Relaxed crystal structures

PbI2 (P63/mmc), relaxed in HSE06+D3:
{"group": "P6_3/mmc", "cell": {"a": 4.347, "c": 14.6}, "sites": [["Pb", "2c", "1/3", "2/3", 0.25], ["I", "4f", "1/3", "2/3", 0.6111]]}

ZrAt2 (P63/mmc), relaxed in HSE06+D3:
{"group": "P6_3/mmc", "cell": {"a": 3.803, "c": 14.659}, "sites": [["Zr", "2c", "1/3", "2/3", 0.25], ["At", "4f", "1/3", "2/3", 0.613]]}
